Relaxed structures: P6/mmm ScB2(10-11) on P63/mmc Ru(10-10)

5 cells of ScB2(10-11) on 6 of Ru(10-10), with [10-1-2] along [0001]; the film is strained by +3.0% and −4.3% in the plane and +0.4% along its normal. The learned potential PET-MAD placed the film on the substrate, for up to three pairs of terminations. DFT then relaxed up to 6 Å on each side of the interface, with the rest of the substrate held and the rest of the film rigid, and the same atoms of each slab alone.

The interface (60 B, 60 Ru and 30 Sc atoms), relaxed in r2SCAN+rVV10:
150
Lattice="0 8.5338 0 -8.0975 -4.2669 0 0 0 35.84" pbc="T T F"
Ru -8.097 -1.071 6.503
Ru -5.397 -1.071 6.503
Ru -2.698 -1.071 6.503
Ru -8.097 3.196 6.503
Ru -5.397 3.196 6.503
Ru -2.698 3.196 6.503
Ru -6.746 -3.204 7.165
Ru -6.746 1.063 7.165
Ru -4.047 1.063 7.165
Ru -1.348 1.063 7.165
Ru -4.047 5.33 7.165
Ru -1.348 5.33 7.165
Ru -6.749 -1.068 8.689
Ru -4.05 -1.068 8.689
Ru -6.749 3.199 8.689
Ru -4.05 3.199 8.689
Ru -1.35 3.199 8.689
Ru -1.35 7.466 8.689
Ru -5.399 1.065 9.458
Ru -2.699 1.065 9.458
Ru 0 1.065 9.458
Ru -5.399 5.332 9.458
Ru -2.699 5.332 9.458
Ru 0 5.332 9.458
Ru -5.399 -1.067 11.043
Ru -2.7 -1.067 11.043
Ru -5.399 3.2 11.043
Ru -2.7 3.2 11.043
Ru -0.001 3.2 11.043
Ru -0.001 7.466 11.043
Ru -6.749 -3.182 11.822
Ru -6.748 1.063 11.804
Ru -4.05 1.068 11.801
Ru -1.352 1.08 11.807
Ru -4.048 5.344 11.807
Ru -1.348 5.335 11.803
Ru -6.75 -1.069 13.413
Ru -4.041 -1.064 13.393
Ru -6.746 3.236 13.361
Ru -4.055 3.217 13.367
Ru -1.36 3.202 13.394
Ru -1.342 7.486 13.367
Ru -8.085 1.056 14.104
Ru -5.41 1.056 14.099
Ru -2.72 1.074 14.149
Ru -0.005 1.103 14.173
Ru -2.68 5.342 14.152
Ru -5.39 5.37 14.176
Ru -5.386 3.229 15.582
Ru -2.695 3.211 15.649
Ru -0.008 7.499 15.579
Ru -2.698 -1.057 15.651
Ru -5.397 -1.07 15.761
Ru -0.004 3.2 15.757
Ru -4.112 1.114 16.423
Ru -6.745 1.18 16.405
Ru -1.282 5.376 16.433
Ru -1.466 1.048 16.531
Ru -3.928 5.305 16.538
Ru -6.752 -3.264 16.595
B -5.201 -2.711 18.167
B -0.223 1.555 18.171
B -3.448 1.522 18.278
Sc -5.147 3.369 18.324
B -1.98 5.79 18.274
Sc -0.283 7.636 18.321
Sc -6.76 -0.851 18.389
Sc -3.53 -0.866 18.359
B -6.763 1.514 18.362
Sc -1.898 3.403 18.36
B -6.759 -3.266 18.841
B -5.122 1.004 18.838
B -1.856 1.005 18.84
B -3.569 5.272 18.839
B -0.304 5.271 18.839
B -5.127 -0.105 20.219
B -1.878 -0.109 20.221
B -6.761 4.152 20.221
B -3.547 4.158 20.221
B -0.298 4.16 20.219
Sc -5.153 -2.492 20.584
Sc -6.763 1.776 20.621
Sc -3.503 1.775 20.597
Sc -0.272 1.775 20.586
Sc -1.922 6.042 20.594
B -1.907 3.633 20.95
B -6.761 -0.631 20.951
B -3.518 -0.632 20.951
B -5.143 3.636 20.956
B -0.283 7.902 20.957
B -6.762 -1.695 22.377
B -3.524 -1.692 22.38
B -5.14 2.578 22.384
B -1.903 2.574 22.379
B -0.288 6.845 22.384
Sc -5.139 0.174 22.721
Sc -1.901 0.171 22.724
Sc -6.761 4.437 22.725
Sc -3.522 4.438 22.725
Sc -0.284 4.441 22.72
B -5.142 -2.24 23.103
B -6.761 2.027 23.103
B -3.522 2.027 23.103
B -0.283 2.027 23.103
B -1.903 6.294 23.103
B -6.761 0.975 24.538
B -3.522 0.975 24.538
B -0.283 0.975 24.538
B -5.142 5.242 24.538
B -1.903 5.242 24.538
Sc -6.761 -1.418 24.9
Sc -3.522 -1.418 24.9
Sc -5.142 2.849 24.9
Sc -1.903 2.849 24.9
Sc -0.283 7.116 24.9
B -5.14 0.439 25.255
B -1.901 0.439 25.255
B -6.76 4.706 25.255
B -3.521 4.706 25.255
B -0.282 4.706 25.255
B -5.142 -0.594 26.713
B -1.903 -0.594 26.713
B -6.761 3.673 26.713
B -3.522 3.673 26.713
B -0.283 3.673 26.713
Sc -6.76 1.272 26.993
Sc -3.521 1.272 26.993
Sc -0.282 1.272 26.993
Sc -5.141 5.539 26.993
Sc -1.902 5.539 26.993
B -6.759 -1.116 27.431
B -3.52 -1.116 27.431
B -5.14 3.151 27.431
B -1.901 3.151 27.431
B -0.281 7.418 27.431
B -6.758 -2.238 28.872
B -5.138 2.029 28.872
B -1.899 2.029 28.872
B -3.519 6.296 28.872
B -0.28 6.296 28.872
Sc -5.141 -0.343 29.283
Sc -1.902 -0.343 29.283
Sc -6.76 3.924 29.283
Sc -3.521 3.924 29.283
Sc -0.282 3.924 29.283
B -6.757 1.465 29.355
B -3.518 1.465 29.355
B -0.279 1.465 29.355
B -5.138 5.732 29.355
B -1.899 5.732 29.355

The strained slab of P6/mmm ScB2(10-11) alone (60 B and 30 Sc atoms), relaxed in r2SCAN+rVV10:
90
Lattice="0 8.5338 0 -8.0975 -4.2669 0 0 0 25.6" pbc="T T F"
B -5.144 -2.619 7.273
Sc -6.768 -0.806 7.322
Sc -3.529 -0.806 7.322
B -6.764 1.648 7.274
B -3.525 1.648 7.274
B -0.286 1.648 7.273
Sc -5.148 3.461 7.322
Sc -1.909 3.461 7.322
B -1.905 5.915 7.274
Sc -0.29 7.728 7.322
B -6.765 -3.179 7.771
B -5.145 1.087 7.771
B -1.906 1.087 7.771
B -3.526 5.354 7.771
B -0.287 5.354 7.771
B -5.146 -0.041 9.193
B -1.907 -0.041 9.193
B -6.765 4.226 9.193
B -3.526 4.226 9.193
B -0.287 4.226 9.193
Sc -5.147 -2.421 9.605
Sc -6.767 1.846 9.605
Sc -3.528 1.846 9.605
Sc -0.289 1.846 9.605
Sc -1.908 6.113 9.605
B -6.764 -0.561 9.92
B -3.525 -0.561 9.919
B -5.145 3.706 9.919
B -1.906 3.706 9.92
B -0.286 7.973 9.919
B -6.765 -1.621 11.362
B -3.526 -1.621 11.362
B -5.145 2.646 11.362
B -1.906 2.646 11.362
B -0.287 6.913 11.362
Sc -5.144 0.242 11.701
Sc -1.905 0.242 11.701
Sc -6.763 4.509 11.701
Sc -3.525 4.509 11.701
Sc -0.285 4.509 11.701
B -5.144 -2.166 12.084
B -6.764 2.101 12.084
B -3.525 2.101 12.084
B -0.286 2.101 12.084
B -1.905 6.368 12.084
B -6.764 1.049 13.519
B -3.525 1.049 13.519
B -0.286 1.049 13.519
B -5.144 5.316 13.519
B -1.905 5.316 13.519
Sc -6.764 -1.344 13.881
Sc -3.525 -1.344 13.881
Sc -5.144 2.923 13.881
Sc -1.905 2.923 13.881
Sc -0.286 7.19 13.881
B -5.143 0.513 14.236
B -1.904 0.513 14.236
B -6.762 4.779 14.236
B -3.523 4.779 14.236
B -0.284 4.779 14.236
B -5.144 -0.52 15.694
B -1.905 -0.52 15.694
B -6.764 3.747 15.694
B -3.525 3.747 15.694
B -0.286 3.747 15.694
Sc -6.763 1.346 15.975
Sc -3.524 1.346 15.975
Sc -0.285 1.346 15.975
Sc -5.143 5.613 15.975
Sc -1.904 5.613 15.975
B -6.762 -1.042 16.412
B -3.523 -1.042 16.412
B -5.142 3.225 16.412
B -1.903 3.225 16.412
B -0.284 7.492 16.412
B -6.761 -2.164 17.853
B -5.141 2.103 17.853
B -1.902 2.103 17.853
B -3.522 6.37 17.853
B -0.282 6.37 17.853
Sc -5.143 -0.269 18.265
Sc -1.904 -0.269 18.265
B -6.76 1.539 18.337
B -3.521 1.539 18.337
B -0.282 1.539 18.337
Sc -6.763 3.998 18.265
Sc -3.524 3.998 18.265
Sc -0.285 3.998 18.265
B -5.14 5.806 18.337
B -1.901 5.806 18.337
